Relaxed structures from a DFT study of interstitial H near the interface of pseudomorphic Al0.25Ga0.75N on GaN(0001)

They can include metastable forms and reference structures, such as a clean host or a free molecule. Learned potentials proposed many of the starting structures, and made any amorphous part.

A periodic cell (Al20Ga140HN160, charge +1), relaxed in r2SCAN:
321
Lattice="12.7344 0 0 0 11.0283 0 0 0 25.7721" pbc="T T T"
N 3.182 1.839 0.675
N 6.365 1.84 0.72
N 9.549 1.838 0.672
N 12.733 1.84 0.72
N 1.589 4.594 0.72
N 4.775 4.594 0.72
N 7.955 4.594 0.717
N 11.143 4.595 0.717
N 3.182 7.355 0.721
N 6.365 7.353 0.672
N 9.549 7.354 0.714
N 12.733 7.353 0.672
N 1.592 10.109 0.72
N 4.772 10.109 0.72
N 7.959 10.109 0.717
N 11.139 10.109 0.717
Ga 1.595 0.923 1.342
Ga 4.768 0.923 1.342
Ga 7.962 0.923 1.339
Ga 11.136 0.923 1.339
Ga 3.182 3.67 1.342
Ga 9.549 3.671 1.337
Ga 1.584 6.436 1.34
Ga 4.779 6.436 1.34
Ga 7.953 6.437 1.337
Ga 11.145 6.437 1.337
Ga 6.365 9.185 1.339
Ga 9.549 9.19 1.348
Ga 12.733 9.185 1.339
Ga 6.365 3.676 1.353
Ga 12.733 3.676 1.353
Ga 3.182 9.192 1.354
N 1.593 0.922 3.301
N 4.77 0.922 3.301
N 7.958 0.921 3.297
N 11.14 0.921 3.297
N -0.001 3.676 3.308
N 3.182 3.673 3.301
N 6.364 3.676 3.308
N 9.549 3.675 3.293
N 1.588 6.433 3.297
N 4.776 6.433 3.297
N 7.956 6.435 3.293
N 11.142 6.435 3.293
N -0.001 9.189 3.297
N 3.182 9.193 3.308
N 6.364 9.189 3.297
N 9.549 9.19 3.3
Ga -0.001 1.836 3.932
Ga 3.182 1.838 3.938
Ga 6.364 1.836 3.931
Ga 9.549 1.84 3.928
Ga 1.592 4.595 3.932
Ga 4.771 4.595 3.932
Ga 7.959 4.597 3.925
Ga 11.139 4.597 3.925
Ga 3.182 7.351 3.924
Ga 6.367 7.352 3.928
Ga 9.549 7.352 3.926
Ga 12.731 7.352 3.928
Ga 1.588 10.112 3.932
Ga 4.775 10.112 3.932
Ga 7.958 10.11 3.925
Ga 11.14 10.11 3.925
N 0.002 1.835 5.894
N 3.182 1.838 5.902
N 6.362 1.835 5.894
N 9.549 1.84 5.883
N 1.594 4.594 5.895
N 4.769 4.594 5.895
N 7.959 4.597 5.882
N 11.139 4.597 5.882
N 3.182 7.352 5.88
N 6.367 7.352 5.884
N 9.549 7.352 5.883
N 12.731 7.352 5.884
N 1.588 10.114 5.894
N 4.775 10.114 5.894
N 7.959 10.109 5.881
N 11.139 10.109 5.881
Ga 1.592 0.921 6.53
Ga 4.771 0.921 6.53
Ga 7.961 0.916 6.51
Ga 11.137 0.916 6.51
Ga 3.182 3.673 6.53
Ga 6.37 3.679 6.509
Ga 9.549 3.677 6.514
Ga 12.728 3.679 6.509
Ga 1.589 6.438 6.51
Ga 4.774 6.438 6.51
Ga 7.959 6.433 6.514
Ga 11.139 6.433 6.514
Ga 3.182 9.188 6.508
Ga 6.371 9.189 6.51
Ga 9.549 9.189 6.515
Ga 12.727 9.189 6.51
N 1.597 0.923 8.512
N 4.767 0.923 8.511
N 7.962 0.915 8.466
N 11.135 0.915 8.466
N 3.182 3.669 8.512
N 6.373 3.681 8.467
N 9.549 3.676 8.472
N 12.725 3.681 8.467
N 1.588 6.441 8.467
N 4.775 6.441 8.467
N 7.96 6.433 8.472
N 11.138 6.433 8.472
N 3.182 9.184 8.467
N 6.373 9.188 8.466
N 9.549 9.19 8.476
N 12.725 9.188 8.466
Ga 3.182 1.839 9.142
Ga 6.386 1.846 9.085
Ga 9.549 1.839 9.101
Ga 12.712 1.846 9.085
Ga 1.572 4.609 9.085
Ga 4.791 4.609 9.085
Ga 7.965 4.599 9.107
Ga 11.133 4.599 9.107
Ga 3.182 7.347 9.104
Ga 6.372 7.352 9.101
Ga 9.549 7.352 9.108
Ga 12.726 7.352 9.101
Ga 1.585 10.088 9.085
Ga 4.779 10.088 9.085
Ga 7.96 10.109 9.106
Ga 11.138 10.109 9.106
N 6.401 1.849 11.04
N 12.697 1.849 11.04
N 1.562 4.622 11.04
N 4.802 4.622 11.041
N 1.579 10.071 11.041
N 4.785 10.071 11.041
N 9.549 1.843 11.057
N 7.964 4.598 11.065
N 11.134 4.598 11.065
N 3.182 7.345 11.065
N 6.376 7.35 11.057
N 9.549 7.351 11.067
N 12.722 7.35 11.057
N 7.957 10.113 11.066
N 11.141 10.113 11.066
N 3.182 1.838 11.249
Ga 1.474 0.852 11.622
Ga 4.89 0.852 11.622
Ga 3.182 3.811 11.622
Ga 7.979 0.919 11.708
Ga 11.118 0.919 11.708
Ga 6.377 3.683 11.693
Ga 9.549 3.676 11.707
Ga 12.721 3.683 11.693
Ga 7.962 6.432 11.708
Ga 11.136 6.432 11.708
Ga 1.576 6.454 11.707
Ga 4.788 6.454 11.707
Ga 3.182 9.181 11.693
Ga 6.384 9.172 11.708
Ga 9.549 9.188 11.696
Ga 12.714 9.173 11.708
Al 3.182 1.838 13.389
N 1.589 0.919 13.603
N 4.775 0.918 13.602
N 0.002 3.675 13.639
N 3.182 3.678 13.603
N 6.361 3.675 13.639
N 3.182 9.194 13.638
N 9.549 9.191 13.643
N 7.987 0.939 13.667
N 11.111 0.939 13.667
N 9.549 3.641 13.667
N 1.559 6.45 13.666
N 4.805 6.451 13.666
N 7.926 6.45 13.667
N 11.172 6.45 13.667
N 0 9.155 13.666
N 6.363 9.155 13.666
Ga -0.001 1.842 14.286
Ga 6.364 1.842 14.286
Al 9.549 1.84 14.275
Ga 1.587 4.593 14.286
Ga 4.776 4.593 14.286
Ga 7.958 4.596 14.288
Ga 11.14 4.596 14.288
Ga 3.182 7.352 14.287
Al 6.367 7.352 14.275
Ga 9.549 7.353 14.288
Al 12.731 7.352 14.275
Ga 1.593 10.109 14.286
Ga 4.771 10.109 14.286
Ga 7.958 10.11 14.288
Ga 11.139 10.109 14.288
H 3.179 1.84 15.415
N 9.549 1.84 16.166
N 0.003 1.871 16.239
N 6.361 1.871 16.239
N 1.564 4.577 16.239
N 4.799 4.578 16.239
N 7.922 4.574 16.241
N 11.175 4.575 16.241
N 3.182 7.394 16.241
N 6.366 7.352 16.166
N 9.549 7.386 16.242
N 12.732 7.352 16.166
N 1.619 10.097 16.239
N 4.744 10.097 16.239
N 7.988 10.092 16.242
N 11.11 10.092 16.242
N 3.182 1.839 16.424
Al 9.549 9.189 16.847
Ga 1.543 0.893 16.911
Ga 4.82 0.893 16.91
Ga 7.969 0.922 16.852
Ga 11.128 0.922 16.852
Al 0 3.676 16.851
Ga 3.181 3.731 16.911
Al 6.363 3.676 16.851
Ga 9.549 3.67 16.853
Ga 1.581 6.444 16.853
Ga 4.782 6.445 16.853
Ga 7.952 6.435 16.852
Ga 11.146 6.435 16.852
Al 3.182 9.194 16.851
Ga 6.37 9.179 16.852
Ga 12.727 9.179 16.852
N 0.001 3.675 18.739
N 6.362 3.675 18.739
N 3.182 9.193 18.739
N 9.549 9.191 18.736
N 1.613 0.933 18.843
N 4.75 0.933 18.842
N 7.99 0.94 18.805
N 11.108 0.94 18.805
N 9.549 3.638 18.805
N 3.181 3.65 18.843
N 1.556 6.453 18.806
N 4.807 6.453 18.806
N 7.924 6.452 18.805
N 11.174 6.452 18.805
N 6.364 9.152 18.805
N 12.733 9.152 18.806
Al 3.182 1.839 19.434
Ga 6.374 1.849 19.434
Al 9.549 1.839 19.415
Ga 12.724 1.849 19.435
Ga 1.577 4.598 19.435
Ga 4.787 4.599 19.435
Ga 7.952 4.592 19.417
Ga 11.146 4.592 19.417
Ga 3.182 7.359 19.419
Al 6.367 7.352 19.415
Ga 9.549 7.359 19.415
Al 12.731 7.352 19.415
Ga 1.594 10.097 19.435
Ga 4.769 10.097 19.435
Ga 7.963 10.106 19.417
Ga 11.134 10.106 19.417
N 3.182 1.839 21.315
N 9.549 1.838 21.301
N 6.365 7.353 21.301
N 12.732 7.353 21.301
N 6.368 1.878 21.383
N 12.73 1.878 21.383
N 1.554 4.579 21.383
N 4.809 4.579 21.383
N 7.924 4.576 21.371
N 11.173 4.576 21.371
N 3.182 7.39 21.373
N 9.549 7.391 21.37
N 1.623 10.087 21.383
N 4.74 10.087 21.383
N 7.99 10.091 21.371
N 11.108 10.091 21.371
Ga 1.595 0.923 21.986
Ga 4.768 0.922 21.986
Ga 7.966 0.923 21.983
Ga 11.132 0.922 21.983
Ga 3.182 3.671 21.986
Al 6.368 3.678 21.988
Ga 9.549 3.669 21.979
Al 12.73 3.678 21.988
Ga 1.582 6.44 21.985
Ga 4.781 6.44 21.984
Ga 7.951 6.437 21.978
Ga 11.147 6.437 21.978
Al 3.182 9.188 21.988
Ga 6.368 9.181 21.983
Al 9.549 9.191 21.978
Ga 12.73 9.181 21.983
N 1.624 0.939 23.939
N 4.739 0.939 23.939
N 7.992 0.939 23.936
N 11.105 0.939 23.936
N 3.182 3.637 23.939
N 9.549 3.636 23.933
N 6.366 3.677 23.876
N 12.732 3.677 23.876
N 1.555 6.455 23.937
N 4.808 6.455 23.937
N 7.922 6.453 23.932
N 11.176 6.454 23.932
N 3.182 9.19 23.877
N 6.366 9.15 23.936
N 9.549 9.191 23.869
N 12.731 9.15 23.936
Al 3.182 1.839 24.549
Ga 6.366 1.843 24.54
Al 9.549 1.839 24.547
Ga 12.732 1.843 24.54
Ga 1.586 4.594 24.54
Ga 4.777 4.594 24.54
Ga 7.954 4.594 24.538
Ga 11.144 4.594 24.538
Ga 3.182 7.357 24.542
Al 6.366 7.353 24.547
Ga 9.549 7.357 24.534
Al 12.732 7.353 24.547
Ga 1.593 10.107 24.54
Ga 4.77 10.107 24.54
Ga 7.962 10.107 24.538
Ga 11.136 10.107 24.538

A periodic cell (Al20Ga140HN160, charge +1), relaxed in r2SCAN:
321
Lattice="12.7344 0 0 0 11.0283 0 0 0 25.7721" pbc="T T T"
N -0.001 1.839 0.715
N 3.183 1.837 0.67
N 6.366 1.838 0.715
N 9.55 1.836 0.67
N 1.589 4.593 0.716
N 4.776 4.593 0.715
N 7.957 4.593 0.716
N 11.143 4.593 0.715
N -0.001 7.351 0.67
N 3.182 7.353 0.715
N 6.366 7.351 0.669
N 9.55 7.353 0.714
N 1.592 10.107 0.714
N 4.772 10.107 0.714
N 7.96 10.107 0.714
N 11.14 10.107 0.714
Ga 1.596 0.921 1.341
Ga 4.769 0.92 1.341
Ga 7.963 0.92 1.341
Ga 11.136 0.92 1.341
Ga 3.183 3.669 1.342
Ga 9.55 3.669 1.341
Ga 1.585 6.435 1.342
Ga 4.78 6.435 1.342
Ga 7.953 6.435 1.341
Ga 11.147 6.435 1.341
Ga -0.001 9.183 1.341
Ga 6.366 9.183 1.341
Ga 6.366 3.675 1.353
Ga 12.733 3.675 1.353
Ga 3.183 9.189 1.353
Ga 9.55 9.189 1.352
N 1.592 0.92 3.295
N 4.772 0.92 3.295
N 7.96 0.92 3.295
N 11.14 0.92 3.295
N -0.001 3.676 3.303
N 3.182 3.674 3.296
N 6.366 3.676 3.303
N 9.55 3.674 3.295
N 1.589 6.434 3.296
N 4.776 6.435 3.296
N 7.956 6.435 3.295
N 11.143 6.435 3.296
N -0.001 9.188 3.295
N 3.182 9.191 3.303
N 6.366 9.189 3.295
N 9.55 9.191 3.302
Ga -0.001 1.837 3.932
Ga 3.183 1.838 3.935
Ga 6.366 1.837 3.931
Ga 9.55 1.838 3.934
Ga 1.591 4.596 3.932
Ga 4.774 4.596 3.932
Ga 7.959 4.596 3.931
Ga 11.141 4.596 3.931
Ga -0.001 7.353 3.935
Ga 3.183 7.352 3.932
Ga 6.366 7.353 3.934
Ga 9.55 7.352 3.931
Ga 1.59 10.11 3.931
Ga 4.775 10.11 3.931
Ga 7.957 10.11 3.931
Ga 11.142 10.11 3.931
N -0.001 1.84 5.888
N 3.183 1.84 5.89
N 6.366 1.839 5.887
N 9.55 1.84 5.889
N 1.591 4.597 5.889
N 4.774 4.597 5.888
N 7.958 4.597 5.886
N 11.141 4.597 5.888
N -0.001 7.354 5.89
N 3.183 7.354 5.888
N 6.367 7.354 5.888
N 9.549 7.354 5.886
N 1.591 10.112 5.887
N 4.775 10.112 5.887
N 7.958 10.111 5.887
N 11.142 10.111 5.887
Ga 1.59 0.921 6.52
Ga 4.775 0.921 6.52
Ga 7.957 0.92 6.52
Ga 11.141 0.921 6.52
Ga 3.183 3.678 6.521
Ga 6.367 3.678 6.519
Ga 9.549 3.678 6.519
Ga 12.733 3.678 6.52
Ga 1.591 6.435 6.52
Ga 4.775 6.435 6.519
Ga 7.958 6.435 6.52
Ga 11.14 6.435 6.519
Ga 3.183 9.194 6.519
Ga 6.366 9.193 6.52
Ga 9.549 9.192 6.52
Ga 12.733 9.194 6.519
N 1.59 0.922 8.478
N 4.775 0.923 8.478
N 7.957 0.922 8.477
N 11.141 0.922 8.477
N 3.182 3.68 8.48
N 6.367 3.679 8.479
N 9.548 3.679 8.476
N 12.733 3.679 8.482
N 1.591 6.438 8.48
N 4.776 6.437 8.476
N 7.958 6.436 8.477
N 11.14 6.437 8.476
N 3.183 9.196 8.479
N 6.366 9.194 8.477
N 9.549 9.194 8.479
N 12.733 9.196 8.477
Ga 3.183 1.839 9.104
Ga 6.367 1.84 9.109
Ga 9.549 1.841 9.107
Ga 12.732 1.838 9.107
Ga 1.591 4.599 9.107
Ga 4.776 4.6 9.105
Ga 7.959 4.599 9.109
Ga 11.137 4.6 9.105
Ga 3.186 7.357 9.103
Ga 6.368 7.356 9.106
Ga 9.548 7.355 9.108
Ga 12.729 7.358 9.101
Ga 1.589 10.114 9.109
Ga 4.777 10.114 9.108
Ga 7.957 10.114 9.109
Ga 11.141 10.114 9.109
N 3.183 1.84 11.065
N 6.367 1.84 11.07
N 9.549 1.842 11.064
N 12.732 1.837 11.069
N 1.592 4.603 11.076
N 4.776 4.602 11.067
N 7.96 4.601 11.069
N 11.134 4.603 11.066
N 3.188 7.36 11.065
N 6.368 7.357 11.064
N 9.549 7.354 11.069
N 12.728 7.362 11.06
N 1.588 10.117 11.072
N 4.779 10.116 11.07
N 7.956 10.115 11.069
N 11.142 10.116 11.07
Ga 1.592 0.925 11.703
Ga 4.777 0.924 11.701
Ga 7.959 0.923 11.703
Ga 11.136 0.923 11.7
Ga 3.192 3.675 11.683
Ga 6.369 3.679 11.69
Ga 9.546 3.677 11.701
Ga 12.721 3.676 11.673
Ga 4.78 6.44 11.697
Ga 7.957 6.438 11.701
Ga 11.139 6.439 11.698
Ga 1.589 6.456 11.669
Ga 3.185 9.2 11.688
Ga 6.368 9.193 11.702
Ga 9.548 9.194 11.691
Ga 12.731 9.198 11.7
N 6.366 3.68 13.643
N 12.727 3.684 13.634
N 1.562 6.487 13.648
N 3.184 9.2 13.643
N 9.549 9.194 13.642
N 1.622 0.947 13.673
N 4.745 0.944 13.668
N 7.989 0.94 13.667
N 11.109 0.942 13.668
N 9.549 3.643 13.667
N 3.182 3.652 13.661
N 4.807 6.456 13.665
N 7.928 6.454 13.666
N 11.172 6.455 13.666
N 6.367 9.159 13.666
N 12.732 9.163 13.668
Ga 1.587 4.644 14.128
Al 3.19 1.841 14.261
Ga 6.37 1.842 14.281
Al 9.546 1.841 14.269
Ga 12.725 1.839 14.273
Ga 4.781 4.602 14.271
Ga 7.958 4.6 14.277
Ga 11.132 4.601 14.276
Ga 3.196 7.367 14.263
Al 6.371 7.358 14.266
Ga 9.547 7.358 14.278
Al 12.724 7.363 14.254
Ga 1.591 10.116 14.278
Ga 4.779 10.115 14.276
Ga 7.958 10.113 14.28
Ga 11.137 10.113 14.277
H 1.611 3.463 15.858
N 9.55 1.836 16.166
N 3.181 1.854 16.169
N 6.365 1.874 16.241
N 12.73 1.881 16.244
N 1.546 4.439 16.194
N 4.834 4.589 16.237
N 7.928 4.582 16.237
N 11.145 4.584 16.24
N 0.004 7.327 16.157
N 3.185 7.371 16.23
N 6.369 7.356 16.163
N 9.55 7.39 16.237
N 1.623 10.09 16.239
N 4.743 10.087 16.236
N 7.99 10.092 16.238
N 11.113 10.083 16.237
Ga 4.777 0.91 16.847
Ga 7.964 0.918 16.848
Ga 11.126 0.91 16.848
Al 6.39 3.674 16.845
Ga 7.954 6.439 16.848
Al 3.187 9.194 16.841
Ga 6.372 9.185 16.847
Al 9.546 9.19 16.842
Ga 12.731 9.187 16.846
Ga 1.595 0.915 16.86
Ga 3.328 3.643 16.928
Ga 9.528 3.664 16.851
Al 12.617 3.654 16.901
Ga 4.801 6.444 16.854
Ga 11.13 6.437 16.853
Ga 1.59 6.519 16.864
N 6.366 3.673 18.734
N 3.18 9.179 18.728
N 9.549 9.187 18.732
N 1.623 0.934 18.808
N 4.739 0.932 18.8
N 7.99 0.935 18.802
N 11.108 0.931 18.801
N 3.194 3.634 18.833
N 9.547 3.633 18.805
N 12.719 3.671 18.757
N 1.557 6.426 18.781
N 4.81 6.448 18.804
N 7.925 6.449 18.802
N 11.171 6.447 18.803
N 0.001 9.14 18.797
N 6.366 9.149 18.801
Al 3.185 1.82 19.427
Ga 6.367 1.839 19.416
Al 9.547 1.832 19.414
Ga 12.728 1.828 19.427
Ga 1.58 4.575 19.424
Ga 4.801 4.597 19.44
Ga 7.952 4.59 19.418
Ga 11.129 4.594 19.434
Al 12.726 7.344 19.412
Ga 3.191 7.353 19.418
Al 6.371 7.353 19.414
Ga 9.546 7.359 19.416
Ga 1.597 10.096 19.416
Ga 4.77 10.099 19.414
Ga 7.964 10.104 19.414
Ga 11.134 10.098 19.414
N 3.182 1.832 21.305
N 9.55 1.834 21.298
N 0.003 7.344 21.292
N 6.366 7.349 21.298
N 6.365 1.872 21.368
N 12.733 1.87 21.373
N 1.558 4.57 21.367
N 4.81 4.574 21.38
N 7.925 4.572 21.369
N 11.172 4.573 21.376
N 3.18 7.383 21.363
N 9.55 7.386 21.367
N 1.623 10.085 21.365
N 4.74 10.085 21.365
N 7.991 10.087 21.366
N 11.11 10.084 21.365
Ga 1.597 0.916 21.984
Ga 4.77 0.917 21.982
Ga 7.965 0.919 21.978
Ga 11.132 0.916 21.981
Ga 3.184 3.663 21.984
Al 6.369 3.67 21.985
Ga 9.547 3.662 21.983
Al 12.731 3.671 21.983
Ga 1.584 6.432 21.983
Ga 4.783 6.437 21.984
Ga 7.951 6.434 21.98
Ga 11.147 6.435 21.982
Ga -0.001 9.177 21.977
Al 3.182 9.186 21.978
Ga 6.367 9.18 21.978
Al 9.549 9.187 21.978
N 1.625 0.935 23.932
N 4.74 0.935 23.931
N 7.993 0.937 23.93
N 11.107 0.935 23.931
N 3.182 3.633 23.932
N 9.549 3.633 23.933
N -0.001 3.673 23.869
N 6.367 3.673 23.871
N 1.556 6.449 23.93
N 4.809 6.452 23.932
N 7.923 6.45 23.931
N 11.177 6.451 23.931
N -0.001 9.146 23.928
N 6.366 9.148 23.929
N 3.182 9.186 23.865
N 9.55 9.188 23.866
Al 3.183 1.834 24.547
Ga 6.367 1.839 24.539
Al 9.549 1.835 24.547
Ga 12.733 1.839 24.539
Ga 1.587 4.589 24.541
Ga 4.779 4.59 24.539
Ga 7.954 4.591 24.54
Ga 11.145 4.59 24.539
Al -0.001 7.35 24.547
Ga 3.182 7.354 24.54
Al 6.367 7.351 24.547
Ga 9.55 7.355 24.538
Ga 1.595 10.103 24.538
Ga 4.77 10.103 24.538
Ga 7.962 10.104 24.537
Ga 11.137 10.103 24.537

A periodic cell (Al20Ga140HN160, charge +1), relaxed in r2SCAN:
321
Lattice="12.7344 0 0 0 11.0283 0 0 0 25.7721" pbc="T T T"
N 3.18 1.838 0.67
N 6.363 1.839 0.714
N 9.547 1.838 0.67
N 12.731 1.839 0.717
N 1.587 4.593 0.716
N 4.774 4.593 0.714
N 7.954 4.594 0.713
N 11.14 4.594 0.716
N 3.18 7.353 0.717
N 6.364 7.352 0.668
N 9.547 7.354 0.714
N 12.731 7.351 0.672
N 1.59 10.108 0.717
N 4.771 10.108 0.715
N 7.957 10.108 0.714
N 11.137 10.107 0.718
Ga 1.594 0.922 1.343
Ga 4.767 0.922 1.342
Ga 7.96 0.922 1.341
Ga 11.133 0.922 1.343
Ga 3.181 3.67 1.343
Ga 9.547 3.67 1.342
Ga 1.583 6.435 1.344
Ga 4.778 6.435 1.341
Ga 7.951 6.436 1.34
Ga 11.144 6.436 1.343
Ga 6.364 9.184 1.341
Ga 12.731 9.183 1.343
Ga 6.364 3.676 1.352
Ga 12.731 3.676 1.354
Ga 3.181 9.19 1.354
Ga 9.547 9.189 1.354
N 1.593 0.921 3.296
N 4.772 0.921 3.296
N 7.96 0.921 3.295
N 11.14 0.921 3.296
N -0.001 3.677 3.304
N 3.183 3.675 3.296
N 6.366 3.677 3.302
N 9.55 3.675 3.295
N 1.589 6.435 3.297
N 4.776 6.435 3.295
N 7.957 6.435 3.294
N 11.143 6.435 3.296
N -0.001 9.189 3.297
N 3.182 9.191 3.303
N 6.366 9.189 3.295
N 9.55 9.191 3.303
Ga -0.001 1.838 3.932
Ga 3.183 1.839 3.936
Ga 6.367 1.838 3.931
Ga 9.55 1.839 3.935
Ga 1.592 4.596 3.932
Ga 4.774 4.596 3.931
Ga 7.96 4.597 3.93
Ga 11.141 4.596 3.932
Ga -0.001 7.353 3.936
Ga 3.183 7.352 3.931
Ga 6.367 7.353 3.933
Ga 9.55 7.352 3.932
Ga 1.59 10.111 3.932
Ga 4.776 10.111 3.931
Ga 7.958 10.11 3.931
Ga 11.142 10.11 3.932
N 0.002 1.839 5.888
N 3.185 1.84 5.89
N 6.37 1.839 5.886
N 9.553 1.84 5.889
N 1.593 4.597 5.888
N 4.777 4.598 5.886
N 7.962 4.598 5.885
N 11.144 4.597 5.887
N 0.001 7.355 5.89
N 3.185 7.354 5.886
N 6.37 7.354 5.887
N 9.553 7.354 5.887
N 1.592 10.112 5.888
N 4.777 10.111 5.887
N 7.961 10.111 5.886
N 11.144 10.111 5.888
Ga 1.593 0.921 6.521
Ga 4.778 0.921 6.519
Ga 7.962 0.92 6.518
Ga 11.145 0.92 6.521
Ga 0.001 3.678 6.52
Ga 3.185 3.679 6.519
Ga 6.37 3.679 6.516
Ga 9.553 3.679 6.52
Ga 1.593 6.436 6.519
Ga 4.777 6.437 6.517
Ga 7.961 6.435 6.519
Ga 11.144 6.435 6.521
Ga 0.001 9.193 6.522
Ga 3.184 9.192 6.519
Ga 6.37 9.192 6.518
Ga 9.553 9.192 6.52
N 1.596 0.922 8.48
N 4.781 0.922 8.477
N 7.966 0.921 8.475
N 11.148 0.921 8.479
N 0.002 3.677 8.479
N 3.188 3.681 8.478
N 6.374 3.681 8.473
N 9.555 3.679 8.477
N 1.594 6.438 8.476
N 4.779 6.44 8.473
N 7.963 6.436 8.476
N 11.146 6.435 8.478
N 0.003 9.194 8.479
N 3.185 9.193 8.478
N 6.373 9.194 8.474
N 9.555 9.193 8.48
Ga 0.004 1.84 9.11
Ga 3.189 1.842 9.103
Ga 6.376 1.842 9.1
Ga 9.556 1.841 9.107
Ga 1.593 4.601 9.102
Ga 4.783 4.603 9.099
Ga 7.966 4.6 9.107
Ga 11.145 4.598 9.11
Ga 0.003 7.355 9.107
Ga 3.187 7.354 9.106
Ga 6.373 7.356 9.104
Ga 9.554 7.354 9.109
Ga 1.594 10.112 9.109
Ga 4.781 10.109 9.101
Ga 7.963 10.113 9.107
Ga 11.146 10.113 9.11
N 0.007 1.838 11.074
N 3.194 1.845 11.067
N 6.382 1.843 11.058
N 9.56 1.841 11.065
N 1.593 4.605 11.061
N 4.788 4.609 11.056
N 7.97 4.601 11.067
N 11.148 4.598 11.071
N 0.003 7.356 11.066
N 3.188 7.354 11.067
N 6.375 7.358 11.06
N 9.556 7.353 11.069
N 1.593 10.115 11.073
N 4.783 10.107 11.061
N 7.963 10.115 11.068
N 11.149 10.114 11.072
Ga 1.601 0.924 11.693
Ga 4.797 0.917 11.67
Ga 7.969 0.923 11.697
Ga 11.146 0.922 11.702
Ga 0.006 3.68 11.691
Ga 3.193 3.699 11.668
Ga 6.376 3.682 11.684
Ga 9.557 3.678 11.701
Ga 1.594 6.44 11.698
Ga 4.785 6.444 11.695
Ga 7.963 6.437 11.701
Ga 11.147 6.436 11.701
Ga 0.002 9.191 11.701
Ga 3.189 9.193 11.687
Ga 6.375 9.191 11.698
Ga 9.554 9.192 11.691
N 4.78 0.931 13.633
N 3.201 3.677 13.626
N 6.375 3.682 13.638
N 3.184 9.196 13.645
N 9.553 9.191 13.644
N 8 0.94 13.663
N 11.122 0.938 13.673
N 1.652 0.951 13.678
N 9.558 3.643 13.666
N 0.01 3.672 13.651
N 11.176 6.449 13.666
N 1.565 6.454 13.665
N 4.814 6.468 13.659
N 7.932 6.455 13.665
N 0.004 9.158 13.671
N 6.371 9.161 13.663
Al 3.248 1.873 14.135
Ga 0.011 1.833 14.265
Ga 6.383 1.845 14.269
Al 9.555 1.843 14.26
Ga 1.602 4.6 14.269
Ga 4.793 4.617 14.264
Ga 7.967 4.6 14.276
Ga 11.148 4.594 14.279
Al 0.001 7.347 14.259
Ga 3.188 7.355 14.276
Al 6.375 7.362 14.263
Ga 9.554 7.352 14.278
Ga 1.596 10.114 14.263
Ga 4.78 10.111 14.267
Ga 7.962 10.113 14.276
Ga 11.141 10.107 14.277
H 2.288 1.898 16.08
N 3.305 1.982 16.054
N 9.53 1.842 16.159
N 6.343 1.878 16.233
N 1.571 4.568 16.236
N 4.841 4.622 16.227
N 7.933 4.579 16.236
N 11.181 4.558 16.241
N 12.724 7.319 16.157
N 3.181 7.386 16.238
N 6.374 7.37 16.16
N 9.551 7.383 16.239
N 1.595 10.037 16.239
N 4.725 10.096 16.232
N 7.983 10.098 16.237
N 11.103 10.084 16.243
N 12.73 1.851 16.25
Ga 7.945 0.924 16.844
Al 6.374 3.685 16.838
Ga 9.547 3.671 16.848
Ga 1.584 6.434 16.846
Ga 7.951 6.439 16.844
Ga 11.134 6.414 16.846
Ga 4.798 6.466 16.846
Ga 6.365 9.191 16.844
Al 9.534 9.183 16.842
Ga 4.778 0.9 16.853
Ga 11.069 0.913 16.85
Al 0.006 3.675 16.855
Ga 3.235 3.786 16.863
Ga 12.683 9.11 16.85
Al 3.183 9.174 16.851
Ga 1.257 0.666 17.036
N 6.36 3.675 18.728
N 12.731 3.669 18.741
N 3.173 9.185 18.738
N 9.54 9.188 18.732
N 4.719 0.937 18.791
N 7.977 0.938 18.798
N 11.097 0.934 18.804
N 3.181 3.639 18.797
N 9.544 3.634 18.802
N 1.552 6.447 18.801
N 11.167 6.446 18.801
N 4.805 6.453 18.801
N 7.918 6.452 18.8
N 12.723 9.142 18.805
N 6.355 9.155 18.799
N 1.591 0.912 18.857
Al 3.175 1.841 19.41
Ga 6.356 1.848 19.41
Al 9.532 1.838 19.415
Ga 1.579 4.591 19.421
Ga 4.786 4.595 19.42
Ga 7.947 4.592 19.412
Ga 11.137 4.59 19.418
Ga 3.181 7.348 19.418
Al 12.724 7.337 19.418
Al 6.363 7.354 19.412
Ga 9.542 7.356 19.413
Ga 4.761 10.101 19.418
Ga 7.955 10.105 19.413
Ga 11.121 10.098 19.421
Ga 12.691 1.862 19.459
Ga 1.593 10.052 19.468
N 3.17 1.835 21.29
N 9.541 1.835 21.298
N 12.728 7.347 21.3
N 6.361 7.352 21.296
N 6.355 1.873 21.362
N 12.721 1.874 21.389
N 1.552 4.572 21.369
N 4.801 4.574 21.368
N 7.919 4.574 21.365
N 11.169 4.573 21.369
N 3.177 7.387 21.369
N 9.544 7.388 21.366
N 1.616 10.079 21.395
N 4.733 10.089 21.367
N 7.984 10.089 21.365
N 11.102 10.087 21.37
Ga 1.591 0.92 21.989
Ga 4.759 0.922 21.979
Ga 7.954 0.92 21.977
Ga 11.119 0.917 21.99
Ga 3.177 3.666 21.98
Al 6.361 3.674 21.977
Ga 9.542 3.666 21.979
Al 12.726 3.679 21.989
Ga 1.579 6.435 21.983
Ga 4.778 6.435 21.98
Ga 7.945 6.435 21.977
Ga 11.14 6.434 21.981
Al 3.182 9.182 21.991
Ga 6.361 9.181 21.978
Al 9.54 9.187 21.979
Ga 12.719 9.172 21.993
N 1.621 0.937 23.934
N 4.733 0.938 23.928
N 7.987 0.938 23.928
N 11.1 0.936 23.936
N 3.178 3.633 23.93
N 9.545 3.634 23.93
N 6.362 3.674 23.865
N 12.729 3.676 23.873
N 1.552 6.451 23.932
N 4.805 6.451 23.93
N 7.919 6.452 23.928
N 11.172 6.451 23.931
N 6.361 9.149 23.929
N 12.726 9.147 23.938
N 3.18 9.187 23.874
N 9.544 9.189 23.867
Al 3.179 1.837 24.549
Ga 6.361 1.841 24.537
Al 9.543 1.837 24.548
Ga 12.727 1.841 24.542
Ga 1.584 4.591 24.541
Ga 4.775 4.591 24.538
Ga 7.949 4.592 24.537
Ga 11.139 4.592 24.541
Ga 3.18 7.353 24.542
Al 6.363 7.351 24.545
Ga 9.545 7.355 24.538
Ga 1.591 10.104 24.542
Ga 4.768 10.106 24.54
Ga 7.957 10.106 24.537
Ga 11.13 10.104 24.544
Al 12.729 7.348 24.55
